Relaxed point defects in CsKSnBi (Pbcm)

Each is one defect in a periodic cell, named by the atoms that it adds and removes. Nearby atoms may have rearranged, and its site needn't be the most stable one. Unless it was free, the lattice is the bulk crystal's, which may come from another functional.

One Sn vacancy (Bi12Cs12K12Sn11), relaxed in r2SCAN+rVV10:
47
Lattice="7.1696 0 6.5255 -7.1696 0 13.051 -14.3392 -13.914 32.6276" pbc="T T T"
Bi 1.355 -1.511 8.123
K -2.384 -0.195 8.052
K 4.779 -0.116 8.142
Sn -4.278 -3.515 9.874
Cs -0.796 -2.299 11.411
Sn -4.25 -3.511 12.94
K -2.374 -0.025 14.631
Cs -0.841 -4.678 14.673
Bi -5.768 -1.522 14.663
Bi 1.337 -1.536 14.674
Sn -4.198 -3.436 16.425
Cs -7.887 -2.276 17.924
Cs -0.746 -2.319 17.947
Bi -5.812 -5.481 17.993
Sn -4.17 -3.393 19.472
Bi -8.54 -8.466 21.198
Cs -7.977 -4.667 21.226
Cs -0.8 -4.68 21.243
K -4.692 -6.783 21.286
Sn -4.238 -3.395 22.945
K -9.65 -6.892 24.499
Bi -5.846 -5.483 24.495
K -2.371 -6.769 24.56
Sn -4.221 -3.408 25.99
Sn -10.147 -10.462 26.148
Bi -8.538 -8.42 27.708
K -4.792 -6.972 27.748
K -11.981 -6.996 27.791
Sn -10.142 -10.543 29.256
Cs -13.502 -9.252 31.023
K -9.592 -6.914 31.046
Bi -5.906 -5.565 31.004
Cs -6.566 -9.301 31.085
Cs -6.515 -11.613 34.18
Cs -13.483 -11.612 34.268
Bi -8.591 -8.376 34.519
Sn -10.074 -10.42 36.004
K -11.862 -13.764 37.513
Bi -15.712 -12.422 37.496
Cs -13.562 -9.226 37.5
Bi -8.402 -12.488 37.562
Sn -10.08 -10.47 39.085
Cs -13.604 -11.626 40.753
Sn -10.172 -10.44 42.409
Bi -15.766 -12.539 43.816
K -19.105 -13.896 43.942
K -12.037 -13.772 43.994

One Cs vacancy (Bi12Cs11K12Sn12), relaxed in r2SCAN+rVV10:
47
Lattice="7.1696 0 6.5255 -7.1696 0 13.051 -14.3392 -13.914 32.6276" pbc="T T T"
Bi 1.491 -1.554 8.135
K -2.449 -0.053 8.224
Sn -4.224 -3.413 9.855
Cs -0.754 -2.288 11.394
Sn -4.221 -3.418 12.996
Cs -0.811 -4.663 14.695
Bi -5.799 -1.495 14.718
Bi 1.345 -1.507 14.661
Sn -4.262 -3.52 16.371
Bi -5.909 -5.567 17.933
Cs -7.949 -2.305 17.959
Cs -0.796 -2.27 17.957
Sn -4.22 -3.573 19.49
Bi -8.59 -8.533 21.204
K -4.747 -7.095 21.21
Cs -7.97 -4.706 21.204
Cs -0.787 -4.647 21.193
Sn -4.221 -3.581 22.9
K -9.571 -6.884 24.472
K -2.418 -6.873 24.452
Bi -5.907 -5.565 24.476
Sn -4.269 -3.525 26.042
Sn -10.121 -10.387 26.094
Bi -8.47 -8.448 27.722
K -4.806 -7.041 27.7
K -11.93 -7.048 27.755
Sn -10.088 -10.388 29.411
Cs -6.393 -9.222 30.983
K -9.6 -6.838 31.005
Bi -5.824 -5.469 30.991
Cs -13.537 -9.399 31.228
Sn -10.053 -10.384 32.626
Cs -6.349 -11.623 34.247
Bi -8.422 -8.409 34.267
Sn -10.089 -10.376 35.862
Cs -13.566 -9.417 37.287
Bi -8.546 -12.449 37.408
K -11.982 -13.731 37.452
Bi -15.731 -12.474 37.637
Sn -10.153 -10.416 39.03
K -9.147 -13.568 40.769
Cs -13.534 -11.665 40.784
Sn -10.148 -10.432 42.518
K -11.898 -13.884 43.979
Bi -15.666 -12.434 44.049
K -19.201 -13.644 44.219
K -16.8 -13.904 47.281

One K vacancy (Bi12Cs12K11Sn12), relaxed in r2SCAN+rVV10:
47
Lattice="7.1696 0 6.5255 -7.1696 0 13.051 -14.3392 -13.914 32.6276" pbc="T T T"
K -2.391 -0.075 8.149
K 4.751 -0.082 8.15
Bi 1.298 -1.484 8.159
Sn -4.197 -3.498 9.769
Cs -0.79 -2.283 11.411
Sn -4.249 -3.427 13.083
Cs -0.813 -4.649 14.737
Bi 1.36 -1.47 14.715
Bi -5.896 -1.41 14.651
K -2.408 -0.086 14.692
Sn -4.239 -3.368 16.264
Bi -5.792 -5.38 17.848
Cs -0.782 -2.306 17.942
Cs -7.968 -2.282 17.963
Sn -4.228 -3.436 19.58
Bi -8.745 -8.538 21.171
Cs -7.733 -4.898 21.16
Cs -0.813 -4.681 21.21
Sn -4.25 -3.466 22.831
K -2.62 -6.934 24.209
K -9.586 -6.876 24.452
Bi -5.849 -5.405 24.537
Sn -10.075 -10.435 26.057
Sn -4.206 -3.466 26.144
Bi -8.517 -8.432 27.726
K -4.848 -6.973 27.717
K -11.918 -7.033 27.765
Sn -10.083 -10.409 29.428
Cs -6.402 -9.223 30.994
Bi -5.807 -5.458 31.032
Cs -13.545 -9.142 31.164
K -9.74 -6.923 31.297
Sn -10.046 -10.477 32.616
Cs -6.311 -11.648 34.274
Cs -13.529 -11.55 34.259
Bi -8.448 -8.529 34.296
Sn -10.024 -10.531 35.915
Cs -13.537 -9.165 37.342
K -11.887 -13.783 37.524
Bi -8.381 -12.484 37.54
Bi -15.61 -12.44 37.517
Sn -10.177 -10.559 39.059
Cs -13.574 -11.616 40.757
Sn -10.19 -10.522 42.473
K -11.9 -13.817 44.033
Bi -15.621 -12.459 44.025
K -19.067 -13.818 44.055

One Bi vacancy (Bi11Cs12K12Sn12), relaxed in r2SCAN+rVV10:
47
Lattice="7.1696 0 6.5255 -7.1696 0 13.051 -14.3392 -13.914 32.6276" pbc="T T T"
K 2.464 -0.048 4.792
K 4.773 -0.113 8.168
Sn -4.231 -3.521 9.663
Cs -0.864 -2.285 11.491
K -4.767 -0.058 11.463
Sn -4.218 -3.581 13.193
Bi -5.849 -1.484 14.672
Bi 1.249 -1.445 14.732
K -2.431 -0.011 14.683
Sn -4.223 -3.551 16.218
Bi -5.827 -5.484 17.914
Cs -8.028 -2.352 17.88
Cs -0.846 -2.345 17.966
Sn -4.22 -3.466 19.642
Bi -8.59 -8.522 21.231
K -4.729 -6.831 21.197
Cs -7.96 -4.671 21.15
Cs -0.81 -4.674 21.223
Sn -4.773 -2.925 22.365
Cs -6.403 -9.188 24.447
Bi -5.657 -5.252 24.37
K -9.545 -6.853 24.481
K -2.366 -6.916 24.49
Sn -10.077 -10.44 26.002
Sn -4.19 -3.439 26.234
Bi -8.469 -8.546 27.734
K -4.802 -7.057 27.703
Cs -7.887 -4.702 27.698
K -11.943 -7.114 27.751
Sn -10.115 -10.368 29.507
Cs -13.593 -9.264 31.04
Cs -6.413 -9.264 31.003
K -9.571 -6.764 31.006
Bi -5.79 -5.466 30.983
Sn -10.126 -10.383 32.523
Cs -13.526 -11.637 34.267
Cs -6.378 -11.603 34.288
Bi -8.561 -8.484 34.279
Sn -10.121 -10.443 36.005
Bi -8.488 -12.493 37.544
Bi -15.592 -12.514 37.558
Sn -10.159 -10.459 39.051
K -16.981 -13.793 40.83
Cs -13.512 -11.834 40.811
Sn -10.107 -10.484 42.555
Bi -15.678 -12.481 44.052
K -11.884 -13.887 44.174
